Relaxed structures: amorphous Al70Ti25Hf5 oxide

A learned potential made each cell by melting and quenching, and DFT then relaxed it at 0 K.

A cell of the glass, with its volume free (Al26Hf2O61Ti9), relaxed in r2SCAN+rVV10:
98
Lattice="10.306 0 0 0 10.306 0 0 0 10.306" pbc="T T T"
O 0.553 8.411 0.045
O 0.157 0.867 0.073
O 5.957 7.821 0.256
O 0.182 3.585 0.438
O 3.765 1.325 0.526
O 8.121 1.897 0.8
O 3.533 3.699 0.801
O 8.272 8.238 0.758
O 7.184 4.652 0.988
Al 8.019 6.284 1.039
O 3.299 6.773 1.023
Al 4.208 5.269 1.114
Ti 10.048 2.088 1.26
Al 0.709 5.069 1.318
O 9.729 6.243 1.541
Al 10.045 8.071 1.541
O 5.434 10.183 1.689
Al 3.057 2.309 1.812
Al 7.54 3.186 1.834
Ti 6.494 8.581 1.822
O 2.723 9.635 1.882
O 1.397 1.678 2.251
Ti 3.128 7.999 2.369
O 9.893 9.705 2.391
O 7.321 6.905 2.622
O 9.051 3.233 2.733
O 1.727 4.599 2.669
O 4.977 5.158 2.749
Al 1.298 10.241 2.691
O 1.178 7.725 2.834
O 5.066 7.851 2.792
O 6.331 2.597 2.882
Al 5.684 0.901 3.169
O 4.013 2.245 3.318
O 7.256 10.185 3.291
Al 5.959 6.436 3.646
Al 5.162 3.717 3.842
Ti 8.9 10.091 4.008
O 3.215 8.211 4.306
Al 9.335 3.08 4.439
O 1.176 9.882 4.433
O 9.732 1.359 4.541
Ti 1.745 4.451 4.466
O 4.872 0.223 4.646
Al 1.493 7.993 4.598
O 0.026 4.398 4.91
O 6.39 5.103 4.92
O 1.868 2.495 5.019
O 3.717 4.173 5.057
O 5.905 7.586 5.122
Al 4.609 8.854 5.132
O 1.996 6.179 5.189
O 5.741 2.665 5.312
O 8.715 9.044 5.393
Hf 3.829 1.958 5.521
Al 1.068 0.984 5.566
O 8.347 3.035 5.93
Al 6.785 3.789 6.095
O 0.621 7.902 6.119
O 2.68 0.577 6.394
Ti 6.325 6.583 6.616
O 8.253 6.556 6.65
Al 9.269 8.008 6.719
Al 3.605 4.616 6.796
O 4.2 8.724 6.833
Al 1.476 6.481 6.899
O 0.167 1.253 7.081
O 4.657 5.963 7.175
Al 9.252 2.501 7.354
O 4.139 3.065 7.381
O 1.945 4.789 7.372
O 6.985 4.649 7.65
Ti 3.214 9.798 7.852
O 9.753 4.003 8.148
Al 8.831 5.56 8.05
O 0.042 6.608 8.086
O 6.234 7.675 8.117
O 1.468 9.45 8.188
O 2.625 7.103 8.276
O 8.723 8.84 8.255
O 8.436 1.442 8.441
O 4.316 0.826 8.59
Hf 10.109 10.263 8.722
Al 1.107 4.144 8.911
Ti 4.476 7.211 8.928
O 2.12 2.726 9.056
Ti 3.857 2.545 9.3
Al 1.228 7.175 9.39
Al 7.311 8.493 9.41
Al 6.567 4.637 9.512
O 7.938 6.025 9.511
O 3.945 8.882 9.536
Al 7.197 1.522 9.635
O 6.055 2.88 9.555
O 6.562 10.18 9.669
O 5.003 5.505 9.784
O 1.376 5.531 10.045
Al 4.788 10.282 10.279

A cell of the glass, with its volume free (Al26Hf2O63Ti10), relaxed in r2SCAN+rVV10:
101
Lattice="10.3566 0 0 0 10.3566 0 0 0 10.3566" pbc="T T T"
O 5.321 8.66 0.028
Al 10.313 7.53 0.105
O 10.287 9.559 0.106
Al 1.817 9.334 0.3
O 5.641 2.83 0.474
O 2.34 4.484 0.542
Ti 8.396 5.517 0.702
O 0.746 1.547 0.791
Al 9.448 0.479 1.075
O 8.339 1.925 1.067
O 6.627 6.121 1.065
Al 6.176 9.854 1.122
O 3.316 2.403 1.201
O 1.494 7.735 1.153
O 8.959 7.241 1.274
O 7.968 9.75 1.374
O 4.51 4.592 1.787
O 2.369 10.116 1.828
O 5.012 0.54 1.985
Al 4.915 2.312 2.124
O 8.336 4.502 2.148
Al 7.885 8.177 2.341
Ti 2.672 4.069 2.353
Al 1.309 1.122 2.516
O 6.161 8.592 2.482
Al 8.166 2.761 2.586
O 10.029 0.415 2.761
Al 2.199 7.517 2.754
O 6.447 2.887 2.87
Hf 6.238 4.944 2.934
O 1.51 2.824 3.117
O 2.129 5.752 3.142
Al 3.746 10.124 3.067
O 3.747 8.3 3.207
O 7.209 6.707 3.519
O 3.898 2.993 3.567
Al 5.374 7.678 3.797
O 8.937 8.439 3.783
O 9.157 2.686 3.991
O 2.251 0.534 4.087
O 4.902 5.918 4.127
Al 9.135 10.139 4.126
O 1.311 7.991 4.227
O 4.714 0.27 4.546
O 7.574 0.258 4.7
O 9.618 5.622 4.723
Al 8.48 6.989 4.681
O 7.212 4.377 4.842
Ti 2.632 2.624 4.943
Hf 1.292 5.99 5.119
Al 1.557 9.532 5.088
Ti 8.834 3.918 5.229
O 1.565 4.016 5.386
O 5.781 8.303 5.411
O 10.344 10.352 5.39
Ti 6.051 10.257 5.578
Al 4.447 5.327 5.739
O 4.173 3.584 6.029
O 3.056 6.356 6.071
O 8.099 7.371 6.344
O 2.686 1.663 6.539
O 9.403 2.609 6.638
O 2.28 9.17 6.627
Al 9.878 0.915 6.804
O 5.768 5.859 6.783
O 0.526 6.825 6.802
O 6.251 1.391 6.851
Al 6.412 7.608 6.988
Ti 4.512 2.234 7.35
O 8.58 5.019 7.453
Al 9.271 6.732 7.502
O 6.355 9.303 7.627
O 8.814 10.126 7.648
Al 2.464 0.238 7.707
Ti 2.498 7.356 7.744
O 4.244 0.4 7.84
O 0.725 0.513 8.01
Al 7.255 0.464 8.127
O 4.167 7.942 8.245
O 5.656 3.404 8.323
Ti 9.178 3.452 8.345
Ti 6.478 5.032 8.293
O 2.291 5.812 8.606
Al 10.184 9.383 8.635
O 6.854 6.869 8.745
O 8.187 1.929 8.762
Al 4.969 9.466 8.802
O 0.466 3.45 8.944
O 9.363 7.791 8.882
O 3.276 2.732 9.015
O 1.41 8.352 9.05
O 4.978 5.458 9.545
O 2.666 0.151 9.618
Al 1.256 4.878 9.607
O 7.803 4.192 9.723
O 6.395 0.517 9.761
Al 7.128 2.264 10.136
Al 5.715 6.971 10.12
Ti 4.231 3.868 10.217
O 10.183 5.709 10.204
Al 2.275 1.769 10.252

A cell of the glass, with its volume free (Al26Hf2O61Ti9), relaxed in r2SCAN+rVV10:
98
Lattice="10.2517 0 0 0 10.2517 0 0 0 10.2517" pbc="T T T"
O 5.679 4.12 0.062
O 3.367 5.6 0.121
Al 2.085 1.595 0.288
O 5.291 7.191 0.329
O 1.164 10.225 0.25
O 8.535 0.055 0.665
O 2.036 7.495 0.876
Ti 8.729 7.131 1.067
O 5.852 1.964 1.25
O 5.056 9.424 1.343
Ti 9.959 3.986 1.427
O 0.928 2.572 1.479
Al 1.258 8.929 1.479
O 3.052 1.555 1.832
Al 5.523 3.602 1.772
Al 2.883 6.132 1.848
O 7.364 7.96 2.035
O 9.899 8.47 1.986
O 1.51 4.876 2.05
O 9.467 5.8 2.096
Al 5.54 7.847 2.06
Al 5.668 0.565 2.261
Al 8.575 9.604 2.42
O 4.569 6.465 2.62
Ti 2.312 3.139 2.72
O 4 3.999 2.7
O 9.071 3.385 2.902
O 2.153 9.302 2.908
O 7.22 0.387 3.012
O 6.432 4.257 3.136
Al 2.947 0.531 3.385
O 9.65 0.598 3.37
O 2.223 6.758 3.478
O 4.667 0.879 3.687
O 1.869 1.762 3.934
Al 5.052 5.307 3.89
Hf 0.486 5.815 3.858
O 5.513 8.624 3.958
Ti 10.178 2.133 4.099
O 1.053 3.882 4.24
Al 7.787 3.903 4.271
O 8.345 8.817 4.26
Al 2.228 8.259 4.442
Al 8.035 0.58 4.61
Al 6.887 7.847 4.688
O 8.361 2.311 4.9
O 8.945 5.169 4.94
O 6.376 6.215 4.852
O 0.455 7.801 4.962
Al 4.956 9.964 5.019
O 3.1 9.766 5.054
O 4.257 5.204 5.477
O 6.494 0.642 5.677
O 6.625 3.826 5.818
O 9.31 0.166 5.937
O 1.27 5.597 5.873
O 0.55 2.111 5.973
Ti 9.236 8.638 6.011
Al 1.065 3.807 6.153
O 2.798 7.622 6.159
O 7.348 8.292 6.348
Al 6.335 2.269 6.531
Al 5.868 5.378 6.459
Al 8.9 5.307 6.707
Al 1.086 7.18 6.792
O 4.878 9.514 6.798
Al 3.132 5.497 6.867
Al 0.552 0.637 6.969
O 2.579 3.772 7.035
O 9.546 6.941 7.146
O 0.86 9.052 7.163
Ti 3.096 9.28 7.158
O 2.386 0.77 7.385
O 9.906 4.041 7.381
O 7.371 5.74 7.447
O 4.83 2.456 7.492
Ti 6.728 9.89 7.653
O 4.723 5.633 7.916
O 7.151 1.62 7.978
Al 3.026 2.368 8.02
O 1.95 6.357 8.132
O 8.482 9.32 8.1
O 9.909 1.16 8.457
Ti 7.976 7.338 8.494
O 6.354 8.187 8.611
Al 10.1 2.926 8.757
O 3.491 8.52 8.93
O 5.739 0.094 9.235
O 1.538 2.676 9.168
Hf 5.648 2.101 9.414
O 3.69 1.798 9.62
Al 2.634 7.022 9.557
Ti 9.607 9.922 9.628
Al 5.026 5.644 9.713
O 9.523 7.956 9.754
Al 5.095 8.792 9.824
O 7.739 6.317 10.009
O 9.231 3.625 10.111

A cell of the glass, with its volume free (Al26HfO61Ti10), relaxed in r2SCAN+rVV10:
98
Lattice="10.2263 0 0 0 10.2263 0 0 0 10.2263" pbc="T T T"
O 4.083 7.875 0.023
O 9.942 3.037 0.284
Al 2.518 7.064 0.377
Al 9.113 4.597 0.685
O 8.111 0.796 0.78
O 4.896 4.073 0.884
O 6.255 9.113 0.9
Al 4.431 9.519 1.116
O 9.441 8.653 1.232
O 2.66 9.828 1.162
O 0.649 0.849 1.319
Al 9.42 1.81 1.435
Al 0.921 9.319 1.414
Ti 2.521 1.474 1.479
O 7.436 4.276 1.462
O 5.95 6.526 1.602
O 4.47 1.075 1.72
O 2.461 4.25 1.673
O 2.226 6.844 2.149
Hf 7.841 9.395 2.214
Ti 5.775 4.745 2.386
O 9.967 4.858 2.488
O 4.359 8.627 2.749
Ti 1.62 5.134 2.861
O 9.051 2.425 3.061
Al 5.54 7.368 3.143
O 6.87 0.76 3.164
Al 5.287 1.507 3.177
O 2.29 2.009 3.168
O 1.297 9.085 3.228
O 7.31 7.841 3.348
Al 2.749 8.134 3.312
O 4.548 5.809 3.368
O 5.449 3.193 3.584
O 9.242 10.049 3.576
Ti 9.002 4.191 4.088
O 7.047 5.069 4.114
Ti 8.27 1.258 4.466
O 4.38 0.955 4.625
O 2.337 5.111 4.621
Al 0.412 9.67 4.721
Al 2.711 1.652 4.797
Al 7.476 6.737 4.782
O 3.03 7.556 4.92
O 9.117 6.072 4.995
O 5.683 7.171 5.023
O 0.135 3.8 5.109
Al 4.01 5.995 5.059
O 7.809 2.95 5.16
Al 6.157 3.73 5.178
O 1.759 0.373 5.51
O 7.022 0.242 5.558
O 9.444 0.48 5.883
O 0.573 8.268 5.862
O 2.649 2.943 6.024
O 4.807 4.663 5.97
Al 1.475 4.32 6.135
Ti 5.412 0.65 6.193
O 7.944 8.033 6.234
Al 9.659 7.035 6.344
O 5.625 2.482 6.504
Al 2.271 7.584 6.508
O 4.99 9.164 6.688
Al 5.926 7.619 6.752
O 1.407 6.052 6.921
O 6.718 5.958 7.055
O 4.063 6.783 7.113
Ti 8.394 9.749 7.062
Al 3.993 2.788 7.184
Al 1.999 0.351 7.302
O 3.685 1.032 7.386
Al 4.985 5.35 7.706
O 2.482 8.887 7.71
O 0.924 3.868 7.986
O 9.429 6.375 7.961
O 7.118 0.379 8.084
O 0.844 1.062 8.318
O 4.061 3.969 8.45
O 9.322 8.974 8.415
Al 7.734 5.9 8.526
O 5.913 8.065 8.541
Ti 4.262 8.981 8.465
Al 0.825 5.508 8.627
Al 0.846 2.533 9.169
O 8.086 4.403 9.327
O 5.856 5.604 9.308
O 4.719 0.059 9.601
O 2.441 5.624 9.612
O 6.253 2.362 9.662
Ti 6.615 0.694 9.805
Ti 9.563 7.738 9.793
O 7.815 7.12 9.907
O 2.432 2.531 10.093
Al 6.49 4.041 10.108
Al 3.32 4.112 10.191
O 10.178 5.869 10.207
Al 6.002 7.299 10.219
O 1.207 8.153 10.191
